Relaxed structures from a DFT study of these cases:
- BCl3 adsorbed on Si(100)-(2×1), with one H on each dimer atom
- the reaction Si-H* + BCl3 → Si-Cl* + BHCl2 on Si(100)-(2×1), with one H on each dimer atom
- the reaction BCl3 → BCl2* + Cl* on Si(100)-(2×1), with one H on each dimer atom
- the reaction BCl3 → BCl2* + Cl* (opening one of the surface's Si-Si bonds) on Si(100)-(2×1), with one H on each dimer atom

They can include metastable forms and reference structures, such as a clean host or a free molecule. Learned potentials proposed many of the starting structures, and made any amorphous part.

A slab (BCl3H24Si56), relaxed in r2SCAN+rVV10 with the first 32 atoms held:
84
Lattice="10.8715 0 0 0 10.8715 0 0 0 27.5" pbc="T T F"
H 0.806 0.806 6.006
H 6.239 0.804 6
H 1.912 1.912 6.006
H 7.35 1.914 6
H 3.524 3.524 6.006
H 8.957 3.522 6
H 4.63 4.63 6.006
H 10.068 4.632 6
H 0.804 6.239 6
H 6.242 6.242 6.006
H 7.348 7.348 6.006
H 1.914 7.35 6
H 3.522 8.957 6
H 8.959 8.959 6.006
H 4.632 10.068 6
H 10.066 10.066 6.006
Si 0 0 6.928
Si 5.436 0 6.928
Si 2.718 2.718 6.928
Si 8.154 2.718 6.928
Si 0 5.436 6.928
Si 5.436 5.436 6.928
Si 2.718 8.154 6.928
Si 8.154 8.154 6.928
Si 4.077 1.359 8.287
Si 9.513 1.359 8.287
Si 1.359 4.077 8.287
Si 6.795 4.077 8.287
Si 4.077 6.795 8.287
Si 9.513 6.795 8.287
Si 1.359 9.513 8.287
Si 6.795 9.513 8.287
Si 8.131 0.025 9.644
Si 5.46 2.695 9.644
Si 10.846 2.742 9.643
Si 8.177 5.411 9.644
Si 2.696 5.459 9.644
Si 0.023 8.132 9.644
Si 5.413 8.176 9.643
Si 2.74 10.848 9.644
Si 1.354 1.358 10.916
Si 4.08 4.078 10.918
Si 6.795 6.793 10.917
Si 9.513 9.516 10.918
Si 6.798 1.362 11.086
Si 9.511 4.075 11.086
Si 1.359 6.794 11.084
Si 4.077 9.511 11.082
Si 10.869 0.002 12.239
Si 2.715 2.719 12.225
Si 5.44 5.434 12.239
Si 8.153 8.155 12.228
Si 8.156 2.718 12.495
Si 10.87 5.435 12.483
Si 2.718 8.153 12.484
Si 5.439 10.87 12.479
Si 9.588 1.281 13.741
Si 3.998 1.432 13.71
Si 1.435 4 13.721
Si 6.725 4.157 13.739
Si 4.153 6.719 13.726
Si 9.435 6.873 13.718
Si 6.873 9.436 13.721
Si 1.283 9.587 13.725
Si 2.218 0.504 14.941
Si 0.519 2.208 14.945
Si 4.917 3.224 14.924
Si 3.222 4.93 14.943
Si 7.648 5.958 14.949
Si 5.941 7.653 14.943
Si 10.366 8.656 14.942
Si 8.66 10.354 14.949
H 2.604 0.132 16.334
H 0.17 2.591 16.345
H 5.261 2.815 16.316
H 2.849 5.298 16.341
H 8.038 5.612 16.345
H 5.564 8.034 16.337
H 10.743 8.272 16.335
H 8.275 10.705 16.346
Cl 8.272 2.766 17.455
B 6.794 2.896 18.371
Cl 6.15 4.465 18.764
Cl 5.995 1.454 18.929

A slab (BCl3H24Si56), relaxed in r2SCAN+rVV10 with the first 32 atoms held:
84
Lattice="10.8715 0 0 0 10.8715 0 0 0 27.5" pbc="T T F"
H 0.806 0.806 6.006
H 6.239 0.804 6
H 1.912 1.912 6.006
H 7.35 1.914 6
H 3.524 3.524 6.006
H 8.957 3.522 6
H 4.63 4.63 6.006
H 10.068 4.632 6
H 0.804 6.239 6
H 6.242 6.242 6.006
H 7.348 7.348 6.006
H 1.914 7.35 6
H 3.522 8.957 6
H 8.959 8.959 6.006
H 4.632 10.068 6
H 10.066 10.066 6.006
Si 0 0 6.928
Si 5.436 0 6.928
Si 2.718 2.718 6.928
Si 8.154 2.718 6.928
Si 0 5.436 6.928
Si 5.436 5.436 6.928
Si 2.718 8.154 6.928
Si 8.154 8.154 6.928
Si 4.077 1.359 8.287
Si 9.513 1.359 8.287
Si 1.359 4.077 8.287
Si 6.795 4.077 8.287
Si 4.077 6.795 8.287
Si 9.513 6.795 8.287
Si 1.359 9.513 8.287
Si 6.795 9.513 8.287
Si 8.131 0.025 9.643
Si 5.461 2.695 9.643
Si 10.848 2.741 9.645
Si 8.177 5.411 9.644
Si 2.696 5.459 9.643
Si 0.023 8.131 9.643
Si 5.413 8.176 9.644
Si 2.74 10.849 9.644
Si 1.357 1.359 10.92
Si 4.078 4.077 10.916
Si 6.794 6.793 10.918
Si 9.514 9.516 10.916
Si 6.799 1.362 11.085
Si 9.511 4.074 11.087
Si 1.358 6.793 11.082
Si 4.077 9.513 11.084
Si 10.868 0.002 12.239
Si 2.719 2.719 12.23
Si 5.436 5.433 12.236
Si 8.155 8.156 12.227
Si 5.439 0.004 12.481
Si 8.156 2.717 12.495
Si 0.001 5.432 12.483
Si 2.716 8.153 12.481
Si 9.592 1.284 13.742
Si 4.004 1.438 13.72
Si 1.437 3.998 13.724
Si 6.715 4.149 13.735
Si 4.149 6.718 13.722
Si 9.44 6.874 13.717
Si 6.873 9.439 13.718
Si 1.283 9.586 13.724
Si 2.221 0.5 14.937
Si 0.525 2.205 14.947
Si 3.22 4.932 14.945
Si 7.637 5.961 14.921
Si 5.935 7.657 14.934
Si 10.367 8.656 14.944
Si 8.662 10.355 14.946
Si 4.92 3.226 14.951
H 2.601 0.124 16.331
H 0.185 2.577 16.348
H 5.279 2.846 16.348
H 2.839 5.311 16.339
H 8.011 5.623 16.324
H 5.568 8.028 16.334
H 10.741 8.272 16.338
H 8.274 10.706 16.344
Cl 8.24 2.712 17.49
B 8.579 4.206 18.323
Cl 10.189 4.87 18.298
Cl 7.318 5.001 19.22

A slab (BCl3H24Si56), relaxed in r2SCAN+rVV10 with the first 32 atoms held:
84
Lattice="10.8715 0 0 0 10.8715 0 0 0 27.5" pbc="T T F"
H 0.806 0.806 6.006
H 6.239 0.804 6
H 1.912 1.912 6.006
H 7.35 1.914 6
H 3.524 3.524 6.006
H 8.957 3.522 6
H 4.63 4.63 6.006
H 10.068 4.632 6
H 0.804 6.239 6
H 6.242 6.242 6.006
H 7.348 7.348 6.006
H 1.914 7.35 6
H 3.522 8.957 6
H 8.959 8.959 6.006
H 4.632 10.068 6
H 10.066 10.066 6.006
Si 0 0 6.928
Si 5.436 0 6.928
Si 2.718 2.718 6.928
Si 8.154 2.718 6.928
Si 0 5.436 6.928
Si 5.436 5.436 6.928
Si 2.718 8.154 6.928
Si 8.154 8.154 6.928
Si 4.077 1.359 8.287
Si 9.513 1.359 8.287
Si 1.359 4.077 8.287
Si 6.795 4.077 8.287
Si 4.077 6.795 8.287
Si 9.513 6.795 8.287
Si 1.359 9.513 8.287
Si 6.795 9.513 8.287
Si 8.131 0.024 9.645
Si 5.46 2.695 9.644
Si 10.847 2.741 9.643
Si 8.177 5.411 9.643
Si 2.695 5.459 9.644
Si 0.023 8.132 9.644
Si 5.413 8.177 9.643
Si 2.74 10.849 9.644
Si 1.356 1.358 10.917
Si 4.079 4.078 10.919
Si 6.795 6.794 10.916
Si 9.513 9.515 10.919
Si 6.797 1.361 11.087
Si 9.51 4.073 11.085
Si 1.358 6.795 11.084
Si 4.079 9.514 11.082
Si 10.87 0.003 12.239
Si 2.717 2.718 12.229
Si 5.439 5.436 12.236
Si 8.153 8.153 12.23
Si 5.439 0 12.484
Si 8.155 2.717 12.495
Si 10.868 5.433 12.481
Si 2.719 8.156 12.481
Si 9.589 1.28 13.742
Si 3.999 1.433 13.72
Si 1.432 4 13.719
Si 6.723 4.158 13.735
Si 4.153 6.724 13.722
Si 9.435 6.868 13.721
Si 6.874 9.436 13.724
Si 1.286 9.589 13.724
Si 2.216 0.505 14.946
Si 0.516 2.21 14.947
Si 4.912 3.236 14.925
Si 3.215 4.938 14.936
Si 5.94 7.653 14.944
Si 10.372 8.651 14.937
Si 8.668 10.347 14.947
Si 7.645 5.954 14.951
H 2.598 0.129 16.34
H 0.162 2.596 16.345
H 5.253 2.864 16.328
H 2.844 5.306 16.335
H 8.025 5.595 16.348
H 5.562 8.033 16.338
H 10.749 8.271 16.331
H 8.295 10.688 16.347
Cl 8.19 2.641 17.469
Cl 6.034 0.701 18.308
B 6.711 2.306 18.328
Cl 5.94 3.568 19.245

A slab (BCl3H24Si56), relaxed in r2SCAN+rVV10 with the first 32 atoms held:
84
Lattice="10.8715 0 0 0 10.8715 0 0 0 27.5" pbc="T T F"
H 0.806 0.806 6.006
H 6.239 0.804 6
H 1.912 1.912 6.006
H 7.35 1.914 6
H 3.524 3.524 6.006
H 8.957 3.522 6
H 4.63 4.63 6.006
H 10.068 4.632 6
H 0.804 6.239 6
H 6.242 6.242 6.006
H 7.348 7.348 6.006
H 1.914 7.35 6
H 3.522 8.957 6
H 8.959 8.959 6.006
H 4.632 10.068 6
H 10.066 10.066 6.006
Si 0 0 6.928
Si 5.436 0 6.928
Si 2.718 2.718 6.928
Si 8.154 2.718 6.928
Si 0 5.436 6.928
Si 5.436 5.436 6.928
Si 2.718 8.154 6.928
Si 8.154 8.154 6.928
Si 4.077 1.359 8.287
Si 9.513 1.359 8.287
Si 1.359 4.077 8.287
Si 6.795 4.077 8.287
Si 4.077 6.795 8.287
Si 9.513 6.795 8.287
Si 1.359 9.513 8.287
Si 6.795 9.513 8.287
Si 8.132 0.022 9.647
Si 5.457 2.697 9.64
Si 10.857 2.718 9.644
Si 8.17 5.431 9.642
Si 2.688 5.466 9.642
Si 0.026 8.129 9.648
Si 5.436 8.168 9.644
Si 2.723 10.855 9.642
Si 4.071 4.083 10.906
Si 9.516 9.51 10.927
Si 1.333 1.327 10.965
Si 9.517 4.078 11.034
Si 6.827 6.822 10.965
Si 4.076 9.509 11.035
Si 6.793 1.361 11.078
Si 1.357 6.797 11.096
Si 2.709 2.722 12.221
Si 5.432 5.445 12.221
Si 8.205 8.187 12.314
Si 10.839 10.82 12.314
Si 8.16 2.752 12.44
Si 5.402 10.866 12.441
Si 10.85 5.408 12.459
Si 2.747 8.175 12.459
Si 9.574 1.341 13.722
Si 3.996 1.442 13.698
Si 1.43 4 13.714
Si 6.712 4.158 13.697
Si 4.154 6.725 13.715
Si 6.814 9.452 13.722
Si 9.46 6.82 13.768
Si 1.334 9.565 13.769
Si 4.928 3.226 14.917
Si 3.228 4.926 14.925
Si 7.996 0.159 14.99
Si 2.231 0.529 14.955
Si 0.512 2.222 14.96
Si 7.625 5.923 14.954
Si 5.933 7.642 14.961
H 1.294 6.86 15.079
Si 0.229 7.924 15.052
H 7.002 1.152 15.487
H 2.67 0.217 16.341
H 5.299 2.856 16.314
H 2.871 5.283 16.329
H 7.938 5.483 16.341
H 0.137 2.607 16.352
H 5.548 8.016 16.353
Cl 8.798 10.23 16.743
B 0.017 8.137 17.045
Cl 9.843 7.062 17.947
Cl 1.098 9.175 17.946

A slab (BCl3H24Si56), relaxed in r2SCAN+rVV10 with the first 32 atoms held:
84
Lattice="10.8715 0 0 0 10.8715 0 0 0 27.5" pbc="T T F"
H 0.806 0.806 6.006
H 6.239 0.804 6
H 1.912 1.912 6.006
H 7.35 1.914 6
H 3.524 3.524 6.006
H 8.957 3.522 6
H 4.63 4.63 6.006
H 10.068 4.632 6
H 0.804 6.239 6
H 6.242 6.242 6.006
H 7.348 7.348 6.006
H 1.914 7.35 6
H 3.522 8.957 6
H 8.959 8.959 6.006
H 4.632 10.068 6
H 10.066 10.066 6.006
Si 0 0 6.928
Si 5.436 0 6.928
Si 2.718 2.718 6.928
Si 8.154 2.718 6.928
Si 0 5.436 6.928
Si 5.436 5.436 6.928
Si 2.718 8.154 6.928
Si 8.154 8.154 6.928
Si 4.077 1.359 8.287
Si 9.513 1.359 8.287
Si 1.359 4.077 8.287
Si 6.795 4.077 8.287
Si 4.077 6.795 8.287
Si 9.513 6.795 8.287
Si 1.359 9.513 8.287
Si 6.795 9.513 8.287
Si 8.13 0.026 9.643
Si 5.46 2.695 9.644
Si 10.847 2.741 9.643
Si 8.177 5.412 9.644
Si 2.697 5.459 9.643
Si 0.024 8.131 9.644
Si 5.413 8.175 9.644
Si 2.741 10.848 9.644
Si 1.356 1.359 10.916
Si 4.079 4.078 10.919
Si 6.793 6.792 10.919
Si 9.514 9.517 10.915
Si 6.797 1.36 11.086
Si 9.511 4.075 11.086
Si 1.362 6.795 11.083
Si 4.077 9.511 11.084
Si 10.87 0.002 12.237
Si 2.714 2.719 12.227
Si 5.44 5.431 12.242
Si 8.152 8.159 12.225
Si 5.437 0 12.482
Si 8.155 2.716 12.493
Si 0.003 5.434 12.48
Si 2.72 8.153 12.486
Si 9.591 1.283 13.737
Si 3.996 1.435 13.713
Si 1.436 4 13.724
Si 6.718 4.145 13.741
Si 4.154 6.716 13.73
Si 9.441 6.877 13.707
Si 6.872 9.436 13.723
Si 1.284 9.589 13.726
Si 2.215 0.507 14.941
Si 0.514 2.212 14.949
Si 4.916 3.216 14.945
Si 3.223 4.927 14.947
Si 7.653 5.955 14.924
Si 5.945 7.648 14.946
Si 10.366 8.656 14.94
Si 8.662 10.357 14.945
H 2.599 0.131 16.334
H 0.153 2.593 16.346
H 5.26 2.811 16.336
H 2.844 5.302 16.342
H 8.076 5.615 16.313
H 5.579 8.019 16.345
H 10.739 8.27 16.334
H 8.282 10.715 16.344
Cl 8.055 2.722 17.595
B 7.752 4.226 18.424
Cl 6.125 4.828 18.577
Cl 9.076 5.097 19.142

A slab (BCl3H24Si56), relaxed in r2SCAN+rVV10 with the first 32 atoms held:
84
Lattice="10.8715 0 0 0 10.8715 0 0 0 27.5" pbc="T T F"
H 0.806 0.806 6.006
H 6.239 0.804 6
H 1.912 1.912 6.006
H 7.35 1.914 6
H 3.524 3.524 6.006
H 8.957 3.522 6
H 4.63 4.63 6.006
H 10.068 4.632 6
H 0.804 6.239 6
H 6.242 6.242 6.006
H 7.348 7.348 6.006
H 1.914 7.35 6
H 3.522 8.957 6
H 8.959 8.959 6.006
H 4.632 10.068 6
H 10.066 10.066 6.006
Si 0 0 6.928
Si 5.436 0 6.928
Si 2.718 2.718 6.928
Si 8.154 2.718 6.928
Si 0 5.436 6.928
Si 5.436 5.436 6.928
Si 2.718 8.154 6.928
Si 8.154 8.154 6.928
Si 4.077 1.359 8.287
Si 9.513 1.359 8.287
Si 1.359 4.077 8.287
Si 6.795 4.077 8.287
Si 4.077 6.795 8.287
Si 9.513 6.795 8.287
Si 1.359 9.513 8.287
Si 6.795 9.513 8.287
Si 8.131 0.024 9.643
Si 5.459 2.695 9.642
Si 10.848 2.742 9.645
Si 8.178 5.413 9.645
Si 2.694 5.459 9.643
Si 0.023 8.13 9.643
Si 5.414 8.176 9.644
Si 2.741 10.849 9.644
Si 1.359 1.36 10.92
Si 4.077 4.077 10.915
Si 6.796 6.795 10.92
Si 9.512 9.512 10.916
Si 6.798 1.363 11.082
Si 9.513 4.078 11.087
Si 1.355 6.791 11.083
Si 4.077 9.513 11.083
Si 2.72 2.72 12.234
Si 5.435 5.434 12.232
Si 8.156 8.154 12.235
Si 10.87 10.87 12.232
Si 5.44 0.004 12.478
Si 8.154 2.721 12.49
Si 10.869 5.436 12.493
Si 2.714 8.149 12.478
Si 9.587 1.279 13.728
Si 4.009 1.437 13.719
Si 1.44 4.003 13.732
Si 6.718 4.157 13.73
Si 4.148 6.717 13.718
Si 9.433 6.872 13.736
Si 6.872 9.443 13.72
Si 1.281 9.582 13.719
Si 2.227 0.491 14.93
Si 0.529 2.188 14.922
Si 4.931 3.224 14.947
Si 7.626 5.961 14.943
Si 5.929 7.66 14.931
Si 10.364 8.663 14.948
Si 8.66 10.364 14.949
Si 3.23 4.929 14.95
H 2.595 0.123 16.329
H 0.185 2.524 16.333
H 5.306 2.842 16.341
H 2.86 5.311 16.345
H 7.964 5.613 16.348
H 5.551 8.037 16.325
H 10.749 8.295 16.344
H 8.28 10.741 16.342
Cl 10.63 5.251 17.634
Cl 8.516 3.098 17.856
B 10.086 3.726 18.281
Cl 0.223 2.853 19.398

A slab (BCl3H24Si56), relaxed in r2SCAN+rVV10 with the first 32 atoms held:
84
Lattice="10.8715 0 0 0 10.8715 0 0 0 27.5" pbc="T T F"
H 0.806 0.806 6.005
H 6.239 0.804 6
H 1.912 1.912 6.005
H 7.35 1.914 6
H 3.524 3.524 6.005
H 8.957 3.522 6
H 4.63 4.63 6.005
H 10.068 4.632 6
H 0.804 6.239 6
H 6.242 6.242 6.005
H 7.348 7.348 6.005
H 1.914 7.35 6
H 3.522 8.957 6
H 8.959 8.959 6.005
H 4.632 10.068 6
H 10.066 10.066 6.005
Si 0 0 6.928
Si 5.436 0 6.928
Si 2.718 2.718 6.928
Si 8.154 2.718 6.928
Si 0 5.436 6.928
Si 5.436 5.436 6.928
Si 2.718 8.154 6.928
Si 8.154 8.154 6.928
Si 4.077 1.359 8.287
Si 9.513 1.359 8.287
Si 1.359 4.077 8.287
Si 6.795 4.077 8.287
Si 4.077 6.795 8.287
Si 9.513 6.795 8.287
Si 1.359 9.513 8.287
Si 6.795 9.513 8.287
Si 8.132 0.022 9.648
Si 5.457 2.697 9.64
Si 10.858 2.718 9.644
Si 8.171 5.431 9.642
Si 2.688 5.466 9.642
Si 0.026 8.129 9.648
Si 5.436 8.168 9.643
Si 2.723 10.855 9.642
Si 4.071 4.083 10.906
Si 9.516 9.51 10.927
Si 1.333 1.326 10.965
Si 9.516 4.077 11.033
Si 6.828 6.821 10.965
Si 4.077 9.509 11.034
Si 6.793 1.361 11.078
Si 1.357 6.798 11.096
Si 2.71 2.722 12.221
Si 5.432 5.444 12.221
Si 8.205 8.187 12.315
Si 10.839 10.82 12.315
Si 8.159 2.753 12.441
Si 5.402 10.867 12.441
Si 10.849 5.406 12.457
Si 2.748 8.176 12.458
Si 9.573 1.341 13.721
Si 3.996 1.442 13.699
Si 1.43 4 13.713
Si 6.712 4.158 13.698
Si 4.154 6.725 13.713
Si 6.813 9.452 13.722
Si 9.46 6.819 13.768
Si 1.335 9.566 13.768
Si 4.928 3.227 14.918
Si 3.228 4.927 14.924
Si 8.004 0.15 14.993
Si 2.23 0.53 14.955
Si 0.511 2.223 14.959
Si 7.624 5.924 14.955
H 1.307 6.847 15.038
Si 5.931 7.643 14.959
Si 0.242 7.912 15.043
H 7.017 1.137 15.516
H 2.666 0.218 16.343
H 5.3 2.855 16.314
H 2.868 5.286 16.327
H 7.937 5.487 16.342
H 0.136 2.612 16.35
H 5.543 8.017 16.351
Cl 8.833 10.197 16.723
B 0.061 8.093 17.041
Cl 9.896 7.009 17.942
Cl 1.152 9.123 17.941
